Relaxed point defects in LiBaAs (P63/mmc)

Each is one defect in a periodic cell, named by the atoms that it adds and removes. Nearby atoms may have rearranged, and its site needn't be the most stable one. Unless it was free, the lattice is the bulk crystal's, which may come from another functional.

One As vacancy (As15Ba16Li16, charge +1), relaxed in r2SCAN:
47
Lattice="-6.9419 -4.0079 -8.8483 -6.9419 -4.0079 8.8483 -11.5699 4.0079 0" pbc="T T T"
As -13.882 -2.67 -6.65
As -9.253 -2.673 -6.616
Li -16.18 -1.325 -6.637
Li -11.582 -1.325 -6.628
Ba -18.495 -0.062 -4.469
Ba -16.178 -4.006 -4.421
Ba -11.584 -4.018 -4.428
Ba -13.897 0.003 -4.426
As -13.886 -5.344 -2.212
As -9.238 -5.33 -2.218
Li -23.127 -2.668 -2.215
Li -18.52 -2.688 -2.21
Li -13.873 -2.662 -2.208
Li -9.324 -2.711 -2.212
As -16.215 -1.328 -2.213
As -11.549 -1.326 -2.207
As -2.344 -1.33 -2.202
Li -16.139 1.298 -2.176
Li -11.588 1.338 -2.216
Ba -13.875 -7.999 -0.005
Ba -20.83 -4.018 0.001
Ba -16.176 -4.007 -0.003
Ba -11.583 -4.017 0.003
Ba -18.515 -0.064 0.043
Ba -13.892 -0.008 0.019
Ba -9.3 0.044 0.046
Ba -4.586 0.033 0.051
As -11.567 -6.679 2.225
Li -13.885 -5.342 2.242
As -18.496 -2.663 2.212
As -13.886 -2.68 2.231
As -9.255 -2.669 2.192
As -4.637 -2.67 2.193
Li -20.822 -1.352 2.204
Li -16.184 -1.328 2.212
Li -11.587 -1.339 2.215
Li -6.943 -1.338 2.181
As -11.585 1.327 2.212
Li -13.896 2.658 2.211
Ba -16.255 -3.978 4.379
Ba -11.519 -3.99 4.374
Ba -6.929 -3.989 4.429
Ba -13.897 0.001 4.406
Li -9.26 -2.674 6.636
Li -13.885 -2.602 6.601
As -16.199 -1.357 6.639
As -11.578 -1.364 6.624

One Ba vacancy (As16Ba15Li16, charge -2), relaxed in r2SCAN:
47
Lattice="-6.9419 -4.0079 -8.8483 -6.9419 -4.0079 8.8483 -11.5699 4.0079 0" pbc="T T T"
Li -16.44 -1.193 -6.899
As -13.901 -2.668 -6.688
Li -11.588 -1.346 -6.641
As -9.341 -2.639 -6.547
Ba -6.951 -4.013 -4.478
Ba -11.53 -4.077 -4.431
Ba -13.875 -0.014 -4.432
Ba -9.259 -0.005 -4.431
As -13.889 -5.274 -2.294
Li -16.218 1.32 -2.265
As -13.954 2.627 -2.313
As -9.272 -5.353 -2.164
Li -18.512 -2.682 -2.204
Li -13.87 -2.657 -2.215
Li -9.264 -2.669 -2.212
As -16.212 -1.344 -2.187
As -11.563 -1.315 -2.163
As -6.949 -1.34 -2.197
Li -11.564 1.62 -1.968
Li -23.399 -2.83 -1.913
Ba -20.848 -4.002 0.008
Ba -16.177 -4.045 -0.007
Ba -11.582 -4.043 -0.001
Ba -6.945 -4.01 -0.006
Ba -13.864 0.035 -0.011
Ba -9.283 0.027 -0.002
Ba -4.598 -0.004 -0.018
Li -2.058 -1.182 1.908
Li -13.89 -5.628 1.959
As -18.502 -2.671 2.185
As -13.89 -2.696 2.151
As -9.239 -2.667 2.176
Li -11.587 -1.354 2.203
Li -20.803 -1.324 2.248
Li -16.189 -1.342 2.197
Li -6.942 -1.329 2.193
As -16.182 1.342 2.154
As -11.499 -6.638 2.299
As -11.565 1.263 2.281
Ba -11.569 -3.995 4.418
Ba -9.261 -0.002 4.416
Ba -13.914 0.074 4.419
Ba -18.51 -0.002 4.463
As -16.113 -1.372 6.537
Li -13.862 -2.662 6.629
As -11.552 -1.344 6.676
Li -9.017 -2.817 6.885

One Ba vacancy (As16Ba15Li16, charge -1, atomic moments summing to 0.5 μB), relaxed in r2SCAN:
47
Lattice="-6.9419 -4.0079 -8.8483 -6.9419 -4.0079 8.8483 -11.5699 4.0079 0" pbc="T T T"
Li -16.464 -1.162 -6.941
As -13.906 -2.674 -6.678
As -9.352 -2.634 -6.563
Li -11.585 -1.321 -6.639
Ba -6.936 -4.005 -4.464
Ba -11.52 -4.092 -4.427
Ba -13.874 -0.016 -4.433
As -13.891 -5.258 -2.299
As -13.949 2.622 -2.291
As -9.262 -5.341 -2.155
Li -18.518 -2.691 -2.211
Li -13.881 -2.657 -2.226
Li -9.274 -2.67 -2.208
As -16.213 -1.337 -2.19
As -11.561 -1.314 -2.171
As -6.946 -1.341 -2.197
Li -16.223 1.318 -2.249
Li -11.574 1.604 -1.958
Li -23.509 -2.894 -1.82
Ba -20.838 -4.002 0.005
Ba -16.184 -4.027 -0.005
Ba -11.578 -4.024 0.004
Ba -18.513 -0.002 -0.005
Ba -13.872 0.015 -0.018
Ba -9.272 0.013 -0.007
Ba -4.611 -0.007 -0.018
Li -1.948 -1.119 1.81
Li -13.88 -5.615 1.944
As -16.191 1.33 2.144
Li -9.231 -5.328 2.239
As -18.507 -2.67 2.184
As -13.892 -2.697 2.159
As -9.24 -2.674 2.178
Li -11.571 -1.354 2.214
Li -16.178 -1.341 2.195
Li -6.935 -1.32 2.199
As -11.505 -6.633 2.278
As -11.562 1.247 2.286
Ba -16.2 -4.009 4.419
Ba -11.573 -3.991 4.424
Ba -9.257 -0.003 4.418
Ba -13.93 0.082 4.418
Ba -18.52 -0.008 4.45
Li -13.869 -2.691 6.628
As -16.101 -1.377 6.553
As -11.546 -1.336 6.666
Li -8.991 -2.848 6.924

One interstitial As atom (As17Ba16Li16, charge +1), relaxed in r2SCAN:
49
Lattice="-6.9419 -4.0079 -8.8483 -6.9419 -4.0079 8.8483 -11.5699 4.0079 0" pbc="T T T"
As -9.255 -2.786 -6.638
Li -16.267 -1.469 -6.519
As -13.888 -2.818 -6.435
Li -11.48 -1.461 -6.413
Ba -11.54 -4.147 -4.409
Ba -18.562 -0.159 -4.448
Ba -9.118 -0.059 -4.418
Ba -13.881 -0.098 -4.309
As -13.918 -5.469 -2.225
Li -20.823 -3.924 -2.215
Li -13.867 -2.81 -2.202
Li -9.288 -2.807 -2.209
Li -23.171 -2.709 -2.227
Li -18.501 -2.67 -2.201
As -6.968 -1.644 -2.214
As -20.845 -1.488 -2.203
As -16.211 -1.457 -2.197
As -11.509 -1.424 -2.211
Li -16.218 1.224 -2.238
Li -11.515 1.241 -2.216
As -13.895 2.618 -2.227
Ba -13.881 -0.08 -0.126
Ba -11.542 -4.176 -0.015
Ba -16.206 -4.14 0.005
Ba -18.544 -0.135 0.028
Ba -9.11 -0.075 -0.015
Ba -4.758 -0.059 0.002
Ba -11.606 3.929 0.026
Ba -20.803 -4.255 0.479
As -13.871 -2.824 1.986
Li -11.476 -1.456 1.957
Li -16.262 -1.47 2.051
As -16.205 1.232 2.15
As -11.56 1.212 2.109
Li -13.92 2.583 2.114
Li -13.885 -5.491 2.169
As -9.258 -2.781 2.221
As -23.159 -2.791 2.295
As -18.5 -2.792 2.308
Li -6.95 -1.467 2.285
Li -20.856 -1.417 2.338
Ba -13.867 -0.273 3.95
Ba -11.687 -4.045 4.411
Ba -18.531 -0.076 4.396
Ba -9.272 -0.105 4.419
Li -9.269 -2.797 6.624
As -13.881 -2.683 6.629
As -16.155 -1.286 6.633
As -11.614 -1.258 6.653

One interstitial As atom (As17Ba16Li16, charge +3), loosely relaxed in r2SCAN:
49
Lattice="-6.9419 -4.0079 -8.8483 -6.9419 -4.0079 8.8483 -11.5699 4.0079 0" pbc="T T T"
Ba -18.558 -0.053 -8.627
Li -11.569 -1.31 -6.714
As -13.892 -2.679 -6.599
As -9.242 -2.656 -6.595
Li -16.194 -1.359 -6.477
Ba -11.575 -3.628 -4.437
Ba -18.498 -0.002 -4.357
Ba -9.245 -0.034 -4.4
Ba -13.899 -0.005 -4.331
As -13.68 -5.48 -2.397
As -21.048 -1.49 -2.408
As -16.226 -1.404 -2.164
Li -16.202 1.307 -2.17
Li -18.496 -2.783 -2.095
Li -13.847 -2.594 -2.09
Li -9.31 -2.62 -2.057
As -6.995 -1.369 -2.147
As -11.553 -1.277 -2.079
Li -11.632 1.355 -2.074
As -13.896 2.643 -2.1
As -23.144 -2.734 -1.675
Ba -16.2 -3.967 0.127
Ba -4.609 -0.062 0.098
Ba -18.441 0.017 0.126
Ba -13.907 0.011 0.109
Ba -9.224 -0.036 0.128
Ba -20.823 -4.063 0.198
Ba -11.6 -4.025 0.161
As -18.53 -2.7 2.216
As -13.86 -2.717 2.25
As -9.25 -2.71 2.199
Li -20.883 -1.384 2.227
Li -11.524 -1.389 2.166
Li -13.877 -5.361 2.335
As -16.2 1.309 2.309
As -11.53 1.31 2.276
As -23.159 -2.701 2.399
Li -6.898 -1.358 2.394
Li -16.187 -1.331 2.411
Li -13.923 2.639 2.441
Ba -18.778 -0.174 4.409
Ba -13.616 -0.189 4.404
Ba -11.569 -4.05 4.518
Ba -9.261 -0.03 4.457
Li -4.633 -2.584 4.734
As -16.187 -1.158 6.456
Li -9.245 -2.758 6.792
Li -13.783 -2.697 6.76
As -11.506 -1.378 6.767

One interstitial As atom (As17Ba16Li16, charge -1), loosely relaxed in r2SCAN:
49
Lattice="-6.9419 -4.0079 -8.8483 -6.9419 -4.0079 8.8483 -11.5699 4.0079 0" pbc="T T T"
As -13.856 -2.676 -6.684
As -9.231 -2.73 -6.683
Li -11.504 -1.412 -6.677
Li -16.21 -1.08 -6.675
As -16.132 1.266 -5.506
Ba -11.569 -4.109 -4.456
Ba -16.195 -3.916 -4.515
Ba -18.704 -0.128 -4.369
Ba -13.671 -0.137 -4.365
Li -16.231 1.313 -2.525
As -13.915 -5.349 -2.368
Li -13.91 -2.708 -2.255
As -20.841 -1.367 -2.251
As -11.515 -1.324 -2.261
Li -11.523 1.311 -2.314
As -13.911 2.64 -2.27
Li -18.469 -2.704 -2.21
Li -9.233 -2.649 -2.206
As -16.199 -1.388 -2.153
As -6.967 -1.337 -2.155
Li -23.156 -2.728 -1.986
Ba -11.766 3.873 -0.154
Ba -20.642 -4.121 -0.077
Ba -11.558 -3.793 -0.145
Ba -4.642 -0.082 -0.078
Ba -13.953 0.012 -0.058
Ba -16.102 -4.073 -0.005
Ba -18.538 -0.04 -0.009
Ba -9.25 0.089 -0.01
As -11.616 -6.639 0.966
Li -13.656 -5.502 2.146
As -18.497 -2.734 2.165
As -13.858 -2.679 2.164
As -9.285 -2.658 2.16
Li -21.043 -1.481 2.165
Li -16.204 -1.376 2.179
Li -11.585 -1.275 2.154
Li -6.965 -1.349 2.156
As -16.215 1.307 2.162
As -11.589 1.36 2.161
Li -13.918 2.634 2.174
Ba -16.099 -4.072 4.339
Ba -18.545 -0.035 4.336
Ba -11.557 -3.82 4.408
Ba -13.94 0.009 4.414
Li -9.25 -2.642 6.536
As -16.198 -1.389 6.477
Li -13.901 -2.698 6.59
As -11.531 -1.332 6.592

One interstitial As atom (As17Ba16Li16, charge -3), relaxed in r2SCAN:
49
Lattice="-6.9419 -4.0079 -8.8483 -6.9419 -4.0079 8.8483 -11.5699 4.0079 0" pbc="T T T"
As -13.855 -2.669 -6.696
As -9.236 -2.736 -6.69
Li -11.547 -1.385 -6.712
Li -16.231 -0.886 -6.671
As -16.187 1.294 -5.237
Ba -11.567 -4.072 -4.468
Ba -16.209 -3.887 -4.52
Ba -13.713 -0.109 -4.364
Ba -7.088 -4.093 -4.335
Li -16.212 1.286 -2.569
As -13.942 -5.329 -2.461
Li -13.91 -2.705 -2.261
As -20.818 -1.342 -2.292
As -11.515 -1.325 -2.26
Li -11.519 1.307 -2.342
Li -18.462 -2.696 -2.182
Li -9.239 -2.644 -2.18
As -13.868 2.653 -2.229
As -16.197 -1.421 -2.057
As -7.004 -1.315 -2.059
Li -11.604 -6.695 -1.949
Ba -20.688 -4.112 -0.159
Ba -11.564 -3.837 -0.158
Ba -11.704 3.889 -0.189
Ba -4.613 -0.068 -0.068
Ba -13.921 0.009 -0.055
Ba -16.082 -4.106 0
Ba -18.56 -0.059 0.015
Ba -9.281 0.111 0.016
As -11.588 -6.681 0.717
Li -13.492 -5.627 2.152
As -18.498 -2.739 2.168
As -13.85 -2.677 2.177
As -9.293 -2.657 2.162
Li -21.209 -1.577 2.164
Li -16.193 -1.39 2.173
Li -11.585 -1.321 2.193
Li -6.97 -1.335 2.156
As -16.209 1.311 2.164
As -11.598 1.355 2.172
Li -13.871 2.66 2.164
Ba -16.1 -4.112 4.316
Ba -18.574 -0.043 4.313
Ba -13.915 0.014 4.396
Ba -11.574 -3.867 4.49
As -16.192 -1.429 6.39
Li -9.235 -2.645 6.512
Li -13.914 -2.709 6.591
As -11.512 -1.321 6.589

One interstitial As atom (As17Ba16Li16, charge +2, atomic moments summing to 0.5 μB), relaxed in r2SCAN:
49
Lattice="-6.9419 -4.0079 -8.8483 -6.9419 -4.0079 8.8483 -11.5699 4.0079 0" pbc="T T T"
Ba -18.501 -0.019 -8.667
Li -11.586 -1.301 -6.73
As -13.886 -2.671 -6.586
As -9.246 -2.661 -6.599
Li -16.199 -1.362 -6.481
Ba -11.572 -3.618 -4.393
Ba -18.495 0.002 -4.356
Ba -9.243 -0.047 -4.386
Ba -13.899 -0.004 -4.324
As -13.84 -5.386 -2.336
As -20.896 -1.397 -2.35
As -16.217 -1.387 -2.157
Li -16.197 1.311 -2.157
Li -18.498 -2.745 -2.098
Li -13.874 -2.633 -2.077
Li -9.277 -2.644 -2.051
As -6.971 -1.371 -2.141
As -11.559 -1.31 -2.066
Li -11.61 1.319 -2.055
As -13.885 2.649 -2.103
As -23.156 -2.764 -1.9
Ba -11.589 -4.106 0.121
Ba -16.203 -3.975 0.117
Ba -18.473 0.001 0.111
Ba -13.894 -0.008 0.104
Ba -9.22 -0.049 0.131
Ba -4.611 -0.043 0.092
Ba -20.887 -4.015 0.154
As -18.533 -2.694 2.245
As -9.248 -2.72 2.233
Li -11.534 -1.407 2.16
Li -13.883 -5.359 2.344
As -13.865 -2.72 2.261
Li -20.86 -1.372 2.272
As -16.192 1.303 2.252
As -11.545 1.304 2.273
As -23.149 -2.694 2.4
Li -6.904 -1.36 2.396
Li -16.192 -1.345 2.39
Li -13.901 2.649 2.402
Ba -11.57 -4.037 4.522
Ba -18.709 -0.151 4.476
Ba -13.657 -0.179 4.453
Ba -9.276 -0.024 4.464
Li -4.597 -2.489 4.609
As -16.19 -1.378 6.576
Li -13.818 -2.714 6.768
Li -9.262 -2.724 6.79
As -11.538 -1.364 6.768

One interstitial As atom (As17Ba16Li16, charge -2, atomic moments summing to 0.4 μB), loosely relaxed in r2SCAN:
49
Lattice="-6.9419 -4.0079 -8.8483 -6.9419 -4.0079 8.8483 -11.5699 4.0079 0" pbc="T T T"
As -13.857 -2.673 -6.694
As -9.228 -2.73 -6.685
Li -11.525 -1.401 -6.697
Li -16.22 -1.026 -6.675
As -16.181 1.274 -5.42
Ba -11.571 -4.086 -4.459
Ba -16.198 -3.901 -4.515
Ba -18.665 -0.095 -4.356
Ba -13.71 -0.116 -4.372
Li -16.223 1.3 -2.554
As -13.923 -5.342 -2.41
Li -13.905 -2.704 -2.26
As -20.837 -1.358 -2.266
As -11.517 -1.325 -2.261
Li -11.523 1.31 -2.332
As -13.892 2.644 -2.254
Li -18.464 -2.7 -2.199
Li -9.238 -2.647 -2.187
As -16.199 -1.4 -2.109
As -6.982 -1.328 -2.116
Li -23.167 -2.705 -1.966
Ba -11.713 3.895 -0.164
Ba -20.676 -4.108 -0.107
Ba -11.567 -3.829 -0.148
Ba -4.627 -0.077 -0.081
Ba -13.936 0.009 -0.061
Ba -16.088 -4.09 -0.004
Ba -18.546 -0.049 -0.002
Ba -9.262 0.095 -0.002
As -11.6 -6.663 0.901
Li -13.61 -5.547 2.156
As -18.502 -2.734 2.169
As -13.855 -2.679 2.174
As -9.288 -2.662 2.159
Li -21.093 -1.509 2.164
Li -16.199 -1.383 2.18
Li -11.588 -1.294 2.177
Li -6.967 -1.342 2.151
As -16.21 1.31 2.164
As -11.588 1.36 2.164
Li -13.892 2.647 2.165
Ba -16.1 -4.091 4.331
Ba -18.554 -0.034 4.331
Ba -11.565 -3.857 4.435
Ba -13.934 0.01 4.41
As -16.194 -1.404 6.445
Li -9.239 -2.646 6.528
Li -13.907 -2.705 6.589
As -11.524 -1.329 6.588

One interstitial Ba atom (As16Ba17Li16, charge +2), loosely relaxed in r2SCAN:
49
Lattice="-6.9419 -4.0079 -8.8483 -6.9419 -4.0079 8.8483 -11.5699 4.0079 0" pbc="T T T"
Li -16.187 -1.328 -6.664
As -13.89 -2.678 -6.596
As -9.264 -2.692 -6.566
Li -11.479 -1.338 -6.534
Ba -16.217 -3.974 -4.39
Ba -11.602 -3.739 -4.38
Ba -9.202 -0.061 -4.399
Ba -18.439 0.018 -4.373
Ba -13.913 0.007 -4.367
As -13.936 -5.328 -2.398
As -20.794 -1.353 -2.406
Li -18.483 -2.668 -2.19
Li -9.222 -2.687 -2.183
Li -13.91 -2.638 -2.196
As -6.93 -1.364 -2.156
As -11.578 -1.285 -2.162
Li -16.214 1.308 -2.154
Li -11.571 1.316 -2.188
As -13.944 2.619 -2.157
As -16.201 -1.342 -2.142
Ba -23.167 -2.721 -0.972
Ba -16.129 -3.997 0.028
Ba -9.214 0.025 0.024
Ba -11.587 -3.615 0.137
Ba -4.659 -0.088 0.102
Ba -18.486 0.001 0.06
Ba -13.958 -0.006 0.103
Ba -20.425 -4.234 0.154
Ba -11.991 3.75 0.227
Li -20.877 -1.373 2.095
Li -13.856 -5.376 2.199
As -23.132 -2.685 2.208
As -18.49 -2.706 2.232
As -9.258 -2.665 2.215
As -13.853 -2.687 2.261
Li -11.508 -1.291 2.301
As -11.564 1.31 2.275
Li -6.94 -1.359 2.424
Li -16.204 -1.341 2.438
As -16.226 1.306 2.435
Li -13.976 2.604 2.649
Ba -18.763 -0.164 4.411
Ba -11.577 -4.057 4.484
Ba -13.664 -0.184 4.47
Li -4.644 -2.674 5.005
As -16.189 -1.424 6.43
Li -13.855 -2.732 6.668
Li -9.258 -2.694 6.666
As -11.505 -1.4 6.705

One interstitial Ba atom (As16Ba17Li16, charge +1, atomic moments summing to 0.3 μB), loosely relaxed in r2SCAN:
49
Lattice="-6.9419 -4.0079 -8.8483 -6.9419 -4.0079 8.8483 -11.5699 4.0079 0" pbc="T T T"
Li -16.179 -1.318 -6.664
As -13.878 -2.675 -6.612
Li -11.485 -1.333 -6.557
As -9.277 -2.697 -6.54
Ba -16.232 -3.963 -4.416
Ba -11.6 -3.751 -4.377
Ba -18.45 0.026 -4.371
Ba -13.894 0.002 -4.364
Ba -9.192 -0.045 -4.405
As -13.925 -5.347 -2.564
As -20.804 -1.353 -2.348
Li -18.464 -2.67 -2.17
Li -9.229 -2.674 -2.165
Li -13.915 -2.646 -2.231
As -11.589 -1.281 -2.154
Li -16.212 1.307 -2.161
Li -11.572 1.319 -2.174
As -6.93 -1.362 -2.132
As -16.196 -1.343 -2.132
As -13.947 2.625 -2.147
Ba -11.663 -6.699 -0.911
Ba -16.04 -4.068 0.01
Ba -9.229 0.025 0.025
Ba -20.463 -4.196 0.12
Ba -11.62 -3.61 0.135
Ba -4.659 -0.089 0.108
Ba -18.505 -0.017 0.064
Ba -13.942 0.005 0.106
Ba -0.438 -0.224 0.231
Li -13.808 -5.399 2.065
Li -20.877 -1.383 2.106
As -18.477 -2.714 2.228
As -9.267 -2.673 2.22
As -23.082 -2.71 2.306
As -13.856 -2.674 2.298
Li -11.519 -1.29 2.304
As -11.57 1.321 2.267
Li -16.199 -1.348 2.413
As -16.217 1.299 2.441
Li -6.938 -1.366 2.476
Li -13.978 2.602 2.629
Ba -18.755 -0.17 4.406
Ba -11.584 -4.072 4.463
Ba -13.672 -0.157 4.493
Li -4.647 -2.679 5.043
As -16.19 -1.404 6.475
Li -9.262 -2.696 6.621
Li -13.856 -2.736 6.663
As -11.51 -1.403 6.709

As in place of one Li atom (As17Ba16Li15, charge -2), loosely relaxed in r2SCAN:
48
Lattice="-6.9419 -4.0079 -8.8483 -6.9419 -4.0079 8.8483 -11.5699 4.0079 0" pbc="T T T"
Li -16.1 -1.344 -6.668
As -9.535 -2.901 -6.628
As -13.864 -2.719 -6.638
Li -11.618 -1.346 -6.625
Ba -6.925 -3.826 -4.563
Ba -11.581 -4.051 -4.379
Ba -13.831 -0.015 -4.401
Ba -9.232 -0.032 -4.42
As -13.897 -5.355 -2.332
Li -18.488 -2.636 -2.269
As -9.258 -5.34 -2.185
Li -23.114 -2.682 -2.194
Li -13.881 -2.674 -2.226
As -11.559 -1.354 -2.176
As -16.204 -1.326 -2.249
As -2.306 -1.313 -2.238
Li -16.187 1.341 -2.22
Li -11.536 1.384 -2.165
Li -9.292 -2.712 -2.109
As -6.95 -1.348 -2.119
Ba -4.653 -0.004 -0.068
Ba -20.759 -4.009 -0.03
Ba -16.172 -4.014 -0.012
Ba -18.499 -0.021 -0.011
Ba -13.876 0.026 -0.042
Ba -9.251 0.023 -0.006
Ba -13.886 -7.841 0.101
Ba -11.758 -4.106 0.15
As -14.53 -5.361 2.203
As -22.749 -2.82 2.201
As -18.402 -2.69 2.213
As -9.24 -2.684 2.198
As -13.762 -2.326 2.194
Li -20.689 -1.355 2.201
Li -6.933 -1.355 2.203
Li -16.14 -1.31 2.215
Li -11.481 -1.224 2.194
As -16.217 1.323 2.187
As -11.506 1.43 2.173
Li -13.896 2.559 2.181
Ba -11.75 -4.149 4.241
Ba -18.49 -0.027 4.419
Ba -13.849 0.032 4.422
Ba -9.259 0.019 4.4
Li -9.305 -2.697 6.492
Li -13.874 -2.657 6.597
As -11.57 -1.353 6.555
As -16.165 -1.308 6.641

As in place of one Li atom (As17Ba16Li15, charge -1, atomic moments summing to 0.5 μB), loosely relaxed in r2SCAN:
48
Lattice="-6.9419 -4.0079 -8.8483 -6.9419 -4.0079 8.8483 -11.5699 4.0079 0" pbc="T T T"
Li -16.141 -1.348 -6.665
As -9.461 -2.798 -6.642
As -13.864 -2.695 -6.641
Li -11.612 -1.313 -6.636
Ba -6.916 -3.87 -4.486
Ba -11.586 -4.036 -4.403
Ba -13.845 -0.011 -4.414
Ba -9.207 -0.038 -4.421
As -13.891 -5.352 -2.336
Li -13.882 -2.667 -2.252
As -9.259 -5.339 -2.201
Li -23.118 -2.682 -2.23
Li -18.49 -2.648 -2.247
As -16.205 -1.335 -2.234
As -11.56 -1.349 -2.193
As -2.312 -1.32 -2.231
Li -16.187 1.334 -2.19
Li -11.543 1.364 -2.195
Li -9.289 -2.704 -2.111
As -6.947 -1.34 -2.113
Ba -13.879 -7.884 0.031
Ba -20.771 -4.004 -0.023
Ba -16.136 -4.032 -0.02
Ba -18.508 -0.019 0.003
Ba -13.876 0.027 -0.035
Ba -9.259 0.01 0.002
Ba -4.656 0.001 -0.043
Ba -11.727 -4.098 0.096
As -14.278 -5.39 2.193
As -22.851 -2.79 2.203
As -18.431 -2.685 2.213
As -9.258 -2.684 2.198
As -4.629 -2.669 2.189
As -13.835 -2.42 2.194
Li -20.734 -1.337 2.204
Li -16.178 -1.31 2.213
Li -11.512 -1.277 2.196
Li -6.938 -1.347 2.201
As -11.54 1.4 2.179
Li -13.879 2.604 2.191
Ba -11.712 -4.124 4.303
Ba -18.502 -0.018 4.403
Ba -13.855 0.035 4.426
Ba -9.265 0.011 4.391
Li -9.298 -2.692 6.506
Li -13.88 -2.653 6.629
As -16.176 -1.318 6.632
As -11.571 -1.349 6.578

As in place of one Ba atom (As17Ba15Li16, charge +1), relaxed in r2SCAN:
48
Lattice="-6.9419 -4.0079 -8.8483 -6.9419 -4.0079 8.8483 -11.5699 4.0079 0" pbc="T T T"
As -9.042 -2.694 -6.957
Li -16.372 -1.314 -6.984
Li -11.586 -1.338 -6.754
As -13.831 -2.724 -6.645
Ba -11.516 -4.2 -4.472
Ba -18.503 -0.127 -4.462
Ba -13.761 -0.091 -4.339
Ba -9.394 0.087 -4.287
As -6.974 -1.408 -2.367
Li -9.246 -2.791 -2.26
As -11.585 -1.62 -2.323
As -16.188 -1.405 -2.292
Li -16.221 1.263 -2.268
As -13.981 2.607 -2.253
Li -13.9 -2.798 -2.207
Li -18.5 -2.738 -2.23
As -20.819 -1.396 -2.206
Li -23.162 -2.836 -1.961
As -13.901 -5.559 -1.833
Li -11.555 2.667 -1.027
Ba -20.786 -4.109 -0.076
Ba -13.823 -0.057 -0.114
Ba -9.319 -0.055 -0.138
Ba -4.722 -0.108 -0.097
Ba -11.551 -3.985 0.01
Ba -16.214 -3.939 0.002
Ba -18.5 -0.027 -0.031
As -13.903 -7.055 0.391
Li -13.604 2.704 1.731
As -11.839 -6.7 1.942
Li -20.813 -1.342 2.118
As -11.513 1.239 2.117
As -16.171 1.333 2.126
As -18.551 -2.708 2.176
As -9.229 -2.723 2.199
As -13.911 -2.649 2.236
Li -11.582 -1.383 2.196
Li -6.951 -1.404 2.162
Li -16.2 -1.317 2.212
Li -13.931 -5.185 2.382
Ba -9.292 -0.017 4.324
Ba -13.906 0.045 4.352
Ba -11.529 -3.957 4.46
Ba -18.558 -0.18 4.536
Li -13.856 -2.684 6.532
As -16.09 -1.356 6.609
As -11.523 -1.371 6.635
Li -9.227 -2.829 6.916

As in place of one Ba atom (As17Ba15Li16, charge -1), relaxed in r2SCAN:
48
Lattice="-6.9419 -4.0079 -8.8483 -6.9419 -4.0079 8.8483 -11.5699 4.0079 0" pbc="T T T"
Li -16.329 -1.35 -6.754
Li -11.682 -1.354 -6.658
As -13.949 -2.715 -6.61
As -9.387 -2.621 -6.58
Ba -11.545 -4.104 -4.527
Ba -7.088 -4.087 -4.501
Ba -9.348 -0.054 -4.387
Ba -13.875 -0.076 -4.312
Li -23.071 -2.721 -2.196
Li -18.552 -2.731 -2.205
Li -9.301 -2.7 -2.226
As -20.839 -1.354 -2.228
As -16.24 -1.405 -2.203
As -7.002 -1.382 -2.186
As -2.448 -1.413 -2.216
Li -16.296 1.267 -2.232
As -11.614 -1.365 -2.13
As -13.879 -5.479 -1.982
Li -13.882 -2.688 -2.025
Li -11.599 1.691 -1.824
As -12.746 -7.237 -0.145
Ba -20.947 -4.025 -0.037
Ba -11.519 -4.038 0.006
Ba -18.564 -0.061 0.006
Ba -9.291 -0.009 -0.016
Ba -16.299 -4.048 0.059
Ba -4.62 -0.109 0.102
Ba -13.965 0.078 0.122
Li -0.924 -0.45 0.948
Li -14.012 -5.459 2.021
As -11.681 -6.682 2.239
As -4.845 -2.786 2.243
As -18.631 -2.723 2.218
As -13.943 -2.717 2.179
As -9.318 -2.718 2.241
Li -11.608 -1.396 2.162
Li -7.057 -1.413 2.191
As -11.52 1.25 2.212
Li -20.857 -1.358 2.27
Li -16.315 -1.412 2.289
Ba -13.93 0.083 4.301
Ba -9.308 -0.046 4.446
Ba -11.654 -3.983 4.483
Ba -18.583 -0.078 4.51
As -16.144 -1.367 6.454
Li -13.882 -2.688 6.634
As -11.597 -1.385 6.679
Li -9.165 -2.851 6.945

As in place of one Ba atom (As17Ba15Li16, charge -3), relaxed in r2SCAN:
48
Lattice="-6.9419 -4.0079 -8.8483 -6.9419 -4.0079 8.8483 -11.5699 4.0079 0" pbc="T T T"
Li -11.645 -1.389 -6.652
Li -16.31 -1.287 -6.709
As -13.942 -2.756 -6.623
As -9.409 -2.633 -6.378
Ba -11.539 -4.183 -4.514
Ba -18.592 -0.083 -4.467
Ba -9.348 -0.059 -4.358
Ba -13.784 -0.071 -4.29
As -13.979 -5.394 -2.539
Li -16.254 1.253 -2.346
Li -9.318 -2.808 -2.242
Li -13.905 -2.744 -2.224
As -20.861 -1.455 -2.163
As -16.236 -1.444 -2.179
As -6.989 -1.413 -2.173
Li -23.291 -2.859 -2.051
Li -18.523 -2.798 -2.085
As -11.609 -1.572 -2.135
As -13.966 2.599 -2.138
Li -11.378 2.894 -1.164
As -13.626 -6.612 -0.366
Ba -9.369 -0.021 -0.15
Ba -16.09 -4.219 0.027
Ba -11.611 -4.165 0.021
Ba -20.979 -4.082 0.025
Ba -18.557 -0.087 -0.02
Ba -13.863 0.039 -0.021
Ba -4.634 -0.137 0.077
Li -1.213 -0.374 1.072
Li -13.881 -5.552 2.049
Li -11.604 -1.416 2.097
As -11.534 1.32 2.095
As -18.566 -2.775 2.16
As -13.904 -2.714 2.228
As -9.309 -2.743 2.191
Li -16.239 -1.462 2.166
Li -7.058 -1.448 2.193
As -16.387 1.164 2.174
Li -20.86 -1.415 2.265
As -23.057 -2.725 2.643
Ba -13.936 0.081 4.302
Ba -18.551 -0.213 4.443
Ba -9.355 -0.05 4.367
Ba -11.569 -4.019 4.481
As -16.031 -1.396 6.444
Li -13.84 -2.71 6.585
As -11.564 -1.413 6.747
Li -9.065 -2.887 6.919
